Relaxed structures: I4/m Zr5Te4(100) on F-43m CdSe(110)

2 cells of Zr5Te4(100) on 3 of CdSe(110), with [001] along [1-1-2]; the film is strained by −2.0% and −3.3% in the plane and +2.8% along its normal. The learned potential PET-MAD placed the film on the substrate, for up to three pairs of terminations. DFT then relaxed up to 6 Å on each side of the interface, with the rest of the substrate held and the rest of the film rigid, and the same atoms of each slab alone.

The interface (33 Cd, 33 Se, 24 Te and 30 Zr atoms), relaxed in r2SCAN+rVV10:
120
Lattice="4.3211 6.1109 0 -8.6421 6.1109 0 0 0 53.76" pbc="T T F"
Se -2.155 1.693 6.693
Se -6.476 7.804 6.693
Se -2.155 7.804 6.693
Cd 0.005 0.479 7.425
Cd -4.316 6.59 7.425
Cd 0.005 6.59 7.425
Cd -2.156 3.071 8.918
Cd 2.165 3.071 8.918
Cd -2.156 9.182 8.918
Se -4.318 4.598 9.088
Se 0.003 4.598 9.088
Se -4.318 10.708 9.088
Cd 0.005 0.041 11.244
Se -2.156 1.574 11.155
Cd -4.316 6.152 11.244
Cd 0.005 6.152 11.244
Se -6.477 7.685 11.155
Se -2.156 7.685 11.155
Cd -2.16 3.055 13.35
Cd 2.16 3.055 13.35
Se -4.321 4.583 13.35
Se 0 4.583 13.35
Cd -2.16 9.166 13.35
Se -4.321 10.694 13.35
Cd 0 0 15.51
Se -2.161 1.528 15.51
Cd -4.321 6.111 15.51
Cd 0 6.111 15.51
Se -6.482 7.639 15.51
Se -2.161 7.639 15.51
Cd -2.16 3.055 17.671
Cd 2.16 3.055 17.671
Se -4.321 4.583 17.671
Se 0 4.583 17.671
Cd -2.16 9.166 17.671
Se -4.321 10.694 17.671
Cd 0 0 19.831
Se -2.16 1.528 19.831
Cd -4.321 6.111 19.831
Cd 0 6.111 19.831
Se -6.482 7.639 19.831
Se -2.161 7.639 19.831
Cd -2.16 3.055 21.992
Cd 2.16 3.055 21.992
Se -4.321 4.583 21.992
Se 0 4.583 21.992
Cd -2.16 9.166 21.992
Se -4.321 10.694 21.992
Cd 0.026 6.22 24.036
Cd -4.388 6.285 23.999
Se -2.077 1.473 24.055
Se -6.54 7.732 24.244
Se -2.158 7.694 24.246
Cd -4.238 12.108 24.229
Cd -2.271 3.435 25.808
Se 0.15 4.387 25.962
Se -4.529 4.71 26.131
Se -4.313 10.676 26.485
Cd -2.163 9.062 26.584
Cd -6.36 8.961 26.674
Cd -0.056 6.165 27.755
Se -2.659 2 27.911
Cd -0.271 0.594 28.087
Cd -4.282 6.236 28.212
Se -2.077 7.462 28.83
Se -6.395 7.526 28.987
Te -0.448 3.127 30.048
Te 1.986 5.638 30.084
Zr -3.076 2.297 30.824
Zr -0.865 5.773 30.922
Zr -0.22 0.697 31.644
Zr 1.93 3.288 31.603
Te -3.304 4.906 32.266
Te -1.133 8.131 32.476
Zr -0.799 3.217 33.023
Zr 1.36 6.226 32.988
Te -4.76 10.574 33.478
Te -6.899 7.47 33.635
Zr -3.548 2.899 34.449
Zr -1.419 5.89 34.355
Zr -0.729 0.817 35.069
Zr 1.492 3.894 35.088
Te -3.576 7.46 35.444
Te -5.744 4.411 35.462
Te -1.265 3.522 36.06
Te 0.895 6.577 36.06
Zr -6.269 7.088 36.403
Zr -4.108 10.143 36.403
Zr -3.455 5.076 37.094
Zr -1.295 8.132 37.094
Te -0.029 0.379 37.945
Te 2.132 3.434 37.945
Zr -6.206 4.729 38.525
Zr -4.046 7.785 38.525
Te -3.73 2.974 39.103
Te -1.57 6.029 39.103
Zr -6.797 7.443 39.96
Zr -4.636 10.499 39.96
Zr -3.977 5.432 40.645
Zr -1.817 8.487 40.645
Te -0.338 2.887 40.991
Te 1.823 5.942 40.991
Te -6.665 5.053 41.582
Te -4.505 8.108 41.582
Zr -3.064 2.518 41.958
Zr -0.903 5.573 41.958
Zr -0.19 0.487 42.663
Zr 1.971 3.543 42.663
Te -3.356 5.014 43.493
Te -1.196 8.07 43.493
Zr -0.82 3.225 44.028
Zr 1.341 6.28 44.028
Te -6.959 7.564 44.705
Te -4.799 10.62 44.705
Zr -3.478 2.809 45.35
Zr -1.317 5.865 45.35
Zr -0.863 0.963 45.997
Zr 1.298 4.018 45.997
Te -1.328 3.582 47.14
Te 0.832 6.637 47.14

The strained slab of I4/m Zr5Te4(100) alone (24 Te and 30 Zr atoms), relaxed in r2SCAN+rVV10:
54
Lattice="4.3211 6.1109 0 -8.6421 6.1109 0 0 0 30.24" pbc="T T F"
Te -0.265 2.794 6.518
Te 1.897 5.849 6.519
Zr -2.898 2.362 7.637
Zr -0.736 5.419 7.637
Zr -0.243 0.488 8.293
Zr 1.916 3.542 8.293
Te -3.269 4.917 8.966
Te -1.109 7.973 8.967
Zr -0.749 3.136 9.599
Zr 1.411 6.191 9.599
Te -6.867 7.464 10.158
Te -4.707 10.519 10.157
Zr -3.558 2.829 10.998
Zr -1.398 5.885 10.998
Zr -0.676 0.794 11.662
Zr 1.485 3.85 11.662
Te -5.723 4.371 12.054
Te -3.563 7.426 12.054
Te -1.249 3.484 12.654
Te 0.912 6.539 12.654
Zr -6.253 7.05 12.998
Zr -4.092 10.105 12.998
Zr -3.439 5.038 13.689
Zr -1.279 8.094 13.689
Te -0.013 0.341 14.54
Te 2.148 3.396 14.54
Zr -6.19 4.691 15.119
Zr -4.029 7.747 15.119
Te -3.714 2.936 15.698
Te -1.553 5.992 15.698
Zr -6.78 7.405 16.555
Zr -4.62 10.461 16.555
Zr -3.961 5.394 17.24
Zr -1.8 8.449 17.24
Te -0.322 2.849 17.586
Te 1.839 5.904 17.586
Te -6.649 5.015 18.177
Te -4.488 8.07 18.177
Zr -3.048 2.48 18.553
Zr -0.887 5.535 18.553
Zr -0.174 0.449 19.257
Zr 1.987 3.505 19.257
Te -3.34 4.976 20.087
Te -1.179 8.032 20.087
Zr -0.803 3.187 20.622
Zr 1.357 6.242 20.622
Te -6.943 7.526 21.3
Te -4.782 10.582 21.3
Zr -3.462 2.772 21.944
Zr -1.301 5.827 21.944
Zr -0.847 0.925 22.592
Zr 1.314 3.98 22.592
Te -1.312 3.544 23.734
Te 0.848 6.599 23.734
